Relaxed surfaces of Al4Si4C7 (R-3m)

Miller indices refer to the conventional cell with roughly a = 3.2 Å, c = 55.0 Å. A slab's termination, or an adsorbate's site, needn't be the most stable one. Unless it was free, the lattice is the bulk crystal's, which may come from another functional.

A (0001) slab (4 Al, 7 C and 4 Si atoms), relaxed in r2SCAN:
15
Lattice="3.1924 0 0 -1.5962 2.7647 0 0 0 30.5141" pbc="T T F"
Al 0 0 7.043
C 1.596 0.922 7.305
Si 1.596 0.922 9.173
C 0 0 9.802
Si 0 0 11.699
C 1.596 0.922 12.3
Al 1.596 0.922 14.252
C 0 0 15.257
Al 0 1.843 16.262
C 0 1.843 18.215
Si 0 0 18.815
C 0 0 20.712
Si 0 1.843 21.341
C 0 1.843 23.209
Al 0 0 23.471
